Relaxed surfaces of Zr2Si2SeAs (P4/nmm)

Miller indices refer to the conventional cell with roughly a = 3.6 Å, c = 16.7 Å. A slab's termination, or an adsorbate's site, needn't be the most stable one. Unless it was free, the lattice is the bulk crystal's, which may come from another functional.

A (001) slab (2 As, 2 Se, 4 Si and 4 Zr atoms), relaxed in r2SCAN:
12
Lattice="3.6217 0 0 0 3.6217 0 0 0 29.668" pbc="T T F"
Se 0.905 0.905 7.414
Zr 2.716 2.716 8.52
Si 2.716 0.905 10.689
Si 0.905 2.716 10.689
Zr 0.905 0.905 12.877
As 2.716 2.716 13.87
As 0.905 0.905 15.798
Zr 2.716 2.716 16.791
Si 2.716 0.905 18.979
Si 0.905 2.716 18.979
Zr 0.905 0.905 21.148
Se 2.716 2.716 22.254

A (110) slab (8 As, 8 Se, 16 Si and 16 Zr atoms), relaxed in r2SCAN:
48
Lattice="5.1218 0 0 0 16.803 0 0 0 25.2436" pbc="T T F"
Si 2.445 4.659 8.169
Si 5.006 12.144 8.169
As 2.456 7.044 8.372
As 5.017 9.759 8.372
Se 5.012 1.161 8.509
Se 2.451 15.642 8.509
Zr 2.453 2 8.91
Zr 5.014 14.803 8.91
Zr 5.015 6.266 8.953
Zr 2.454 10.537 8.953
Si 1.127 4.153 10.169
Si 3.775 4.155 10.168
Si 1.214 12.648 10.168
Si 3.688 12.65 10.169
Se 2.451 0.975 11.336
Zr 5.012 2.012 11.323
Zr 2.454 6.39 11.342
As 5.015 7.415 11.272
As 2.454 9.388 11.272
Zr 5.015 10.413 11.342
Zr 2.451 14.791 11.323
Se 5.012 15.828 11.336
Si 1.173 4.206 12.622
Si 3.734 4.206 12.621
Si 1.173 12.597 12.621
Si 3.734 12.597 12.622
Se 5.012 0.975 13.908
Zr 2.451 2.012 13.92
Zr 5.015 6.39 13.902
Zr 2.454 10.413 13.902
Zr 5.012 14.791 13.92
Se 2.451 15.828 13.908
As 2.454 7.415 13.972
As 5.015 9.388 13.972
Si 1.214 4.155 15.075
Si 3.688 4.153 15.075
Si 1.127 12.65 15.075
Si 3.775 12.648 15.075
Zr 5.014 2 16.334
Zr 2.454 6.266 16.291
Zr 5.015 10.537 16.291
Zr 2.453 14.803 16.334
Se 2.451 1.161 16.735
Se 5.012 15.642 16.735
As 5.017 7.044 16.871
As 2.456 9.759 16.871
Si 5.006 4.659 17.075
Si 2.445 12.144 17.075

A (102) slab (8 As, 8 Se, 16 Si and 16 Zr atoms), relaxed in r2SCAN:
48
Lattice="3.6217 0 0 0 18.2977 0 0 0 27.4855" pbc="T T F"
Se 0.905 14.368 7.415
As 0.905 5.266 7.7
Si 0.905 10.566 7.922
Si 0.905 1.179 8.046
Zr 0.905 7.916 8.654
Zr 2.716 12.746 8.698
Zr 2.716 3.357 8.822
Zr 0.905 16.881 8.891
Si 2.716 9.916 9.443
Si 2.716 0.619 9.604
As 2.716 6.138 9.686
Se 2.716 15.313 10.111
As 0.905 3.554 10.844
Se 0.905 12.742 10.8
Si 0.905 9.061 11.17
Si 0.905 18.228 11.375
Zr 0.905 6.303 11.921
Zr 2.716 11.062 12.037
Zr 2.716 1.956 12.193
Zr 0.905 15.548 12.173
Si 2.716 8.316 12.764
Si 2.716 17.548 13.032
As 2.716 4.702 13.223
Se 2.716 13.891 13.391
Se 0.905 11.235 14.094
As 0.905 2.126 14.263
Si 0.905 7.578 14.454
Si 0.905 16.811 14.722
Zr 0.905 4.873 15.292
Zr 2.716 9.578 15.313
Zr 0.905 14.065 15.448
Zr 2.716 0.525 15.565
Si 2.716 6.898 16.111
Si 2.716 16.065 16.316
As 2.716 3.274 16.641
Se 2.716 12.384 16.685
Se 0.905 9.813 17.375
As 0.905 0.691 17.799
Si 0.905 6.209 17.881
Si 0.905 15.211 18.042
Zr 2.716 8.245 18.594
Zr 0.905 3.472 18.664
Zr 0.905 12.381 18.788
Zr 2.716 17.21 18.832
Si 2.716 5.65 19.439
Si 2.716 14.56 19.564
As 2.716 1.562 19.785
Se 2.716 10.758 20.07

A (112) slab (10 As, 10 Se, 20 Si and 20 Zr atoms), relaxed in r2SCAN:
60
Lattice="5.1218 0 0 0 17.5663 0 0 0 27.2843" pbc="T T F"
As 0.001 8.429 7.497
Se 2.561 17.139 7.624
Si 0 10.733 8.04
Zr 0 0.266 8.248
Si 0.004 2.92 8.321
Zr 2.562 8.981 8.307
As 5.121 5.12 9.075
Se 2.561 13.827 9.399
Zr 0 12.975 9.533
Zr 2.56 4.289 9.558
Si 1.337 1.822 10.098
Si 3.786 1.823 10.097
As 2.561 7.161 10.129
Si 1.328 10.575 10.129
Si 3.794 10.575 10.129
Se 0 15.917 10.105
Zr 2.561 16.948 10.462
Zr 0 8.147 10.554
Zr 0 3.551 11.877
Zr 2.561 12.305 11.863
As 2.561 4.481 12.139
Se 0 13.227 12.171
Si 1.278 1.067 12.438
Si 3.844 1.067 12.438
Si 1.269 9.792 12.475
Si 3.853 9.792 12.475
As 0 6.367 12.646
Se 2.561 15.198 12.63
Zr 2.561 7.32 12.963
Zr 0 16.192 12.951
Zr 2.561 2.78 14.321
Zr 0 11.474 14.334
As 0 3.732 14.638
Se 2.561 12.468 14.655
Si 1.269 0.307 14.809
Si 3.853 0.307 14.809
Si 1.277 9.032 14.847
Si 3.844 9.032 14.846
As 2.561 5.618 15.146
Se 0 14.438 15.113
Zr 0 6.549 15.408
Zr 2.561 15.361 15.421
Zr 0 1.953 16.731
Zr 2.56 10.717 16.822
As 2.561 2.938 17.156
Si 1.335 8.276 17.187
Si 3.785 8.277 17.186
Se 0 11.749 17.179
Si 1.327 17.09 17.155
Si 3.794 17.09 17.155
Zr 2.561 5.81 17.726
Zr 0 14.691 17.751
Se 2.561 13.839 17.885
As 0.001 4.98 18.209
Zr 2.56 1.119 18.977
Si 5.117 7.179 18.964
Zr 0 9.833 19.036
Si 0 16.933 19.244
Se 2.561 10.527 19.66
As 5.12 1.67 19.787

A (111) slab (10 As, 10 Se, 20 Si and 20 Zr atoms), relaxed in r2SCAN with the first 22 atoms held:
60
Lattice="5.1218 0 0 2.5609 16.997 0 0 0 27.6583" pbc="T T F"
Zr 2.561 5.408 11.627
As 5.122 6.399 11.778
As 2.561 8.283 12.065
Zr 5.122 9.274 12.216
Si 1.28 3.057 12.563
Si 3.841 3.057 12.563
Zr 2.561 13.587 12.873
Se 5.122 14.591 13.026
Se 2.561 16.702 13.348
Zr 2.561 0.709 13.501
Si 3.841 11.239 13.81
Si 6.402 11.239 13.81
Zr 5.122 5.023 14.158
As 2.561 6.013 14.309
As 5.122 7.897 14.596
Zr 2.561 8.888 14.747
Si 1.28 2.671 15.095
Si 3.841 2.671 15.095
Zr 5.122 13.201 15.405
Se 2.561 14.205 15.558
Se 5.122 16.316 15.879
Zr 5.122 0.323 16.032
Se 5.123 15.217 7.733
Se 5.122 0.671 8.063
Zr 2.562 14.349 8.084
Si 2.561 4.12 8.292
As 2.561 6.454 8.479
Zr 2.561 1.412 8.587
Si 3.846 12.028 8.794
Si 6.399 12.027 8.794
Zr 5.122 5.92 9.228
As 5.122 8.753 9.372
Zr 2.561 9.646 9.757
Si 1.197 3.386 10.14
Si 3.926 3.386 10.141
Zr 5.122 13.994 10.368
Se 2.561 15.063 10.545
Se 2.561 0.032 10.813
Zr 5.122 1.052 10.934
Si 3.831 11.634 11.259
Si 6.412 11.634 11.259
Si 3.833 10.87 16.357
Si 6.411 10.87 16.357
Zr 2.561 4.623 16.728
As 5.123 5.607 16.816
As 2.563 7.491 17.085
Zr 5.123 8.48 17.296
Si 1.183 2.283 17.52
Si 3.94 2.283 17.52
Zr 2.561 12.868 17.897
Se 5.122 13.866 18.244
Zr 5.122 16.921 18.402
Se 2.561 16.083 18.677
Si 3.823 10.542 18.815
Si 6.425 10.542 18.815
Zr 5.12 4.578 19.143
Si 2.562 2.482 19.461
Zr 2.563 8.109 19.567
As 5.124 7.31 19.944
As 2.56 4.767 20.007

A (111) slab (10 As, 10 Se, 20 Si and 20 Zr atoms), relaxed in r2SCAN with the first 21 atoms held:
60
Lattice="5.1218 0 0 2.5609 16.997 0 0 0 27.3106" pbc="T T F"
Se 5.122 14.591 11.431
Se 2.561 16.702 11.753
Zr 2.561 0.709 11.906
Si 3.841 11.239 12.216
Si 6.402 11.239 12.216
Zr 5.122 5.023 12.563
As 2.561 6.013 12.714
As 5.122 7.897 13.001
Zr 2.561 8.888 13.152
Si 1.28 2.671 13.5
Si 3.841 2.671 13.5
Zr 5.122 13.201 13.81
Se 2.561 14.205 13.963
Se 5.122 16.316 14.285
Zr 5.122 0.323 14.438
Si 3.841 10.854 14.747
Si 6.402 10.854 14.747
Zr 2.561 4.637 15.095
As 5.122 5.627 15.246
As 2.561 7.511 15.533
Zr 5.122 8.502 15.684
As 2.561 6.391 7.233
As 5.122 9.118 7.659
Zr 5.122 6.24 7.761
Zr 2.561 9.162 8.205
Si 1.28 3.484 8.492
Si 3.841 3.484 8.492
Se 2.561 14.79 8.615
Zr 5.122 13.979 8.959
Se 2.561 0.138 9.077
Zr 5.122 1.132 9.405
Si 3.831 11.585 9.639
Si 6.412 11.585 9.639
Zr 2.561 5.445 10.029
As 5.122 6.362 10.286
As 2.561 8.305 10.575
Zr 5.122 9.264 10.62
Si 1.267 3.076 10.956
Si 3.855 3.076 10.956
Zr 2.561 13.563 11.261
Si 1.265 2.285 16.043
Si 3.856 2.285 16.043
Zr 2.561 12.842 16.383
Se 5.122 13.836 16.541
Se 2.561 15.854 16.756
Zr 5.122 16.913 16.951
Si 3.851 10.479 17.232
Si 6.393 10.479 17.232
Zr 5.122 4.281 17.572
As 2.561 5.264 17.927
Zr 2.561 8.099 18.102
Si 1.275 1.902 18.495
Si 3.847 1.902 18.495
Zr 5.122 12.403 18.845
Se 2.561 13.38 19.196
Zr 2.561 16.547 19.229
As 5.122 7.951 19.422
Si 3.821 10.092 19.637
Si 6.423 10.092 19.637
Se 5.122 15.758 19.612
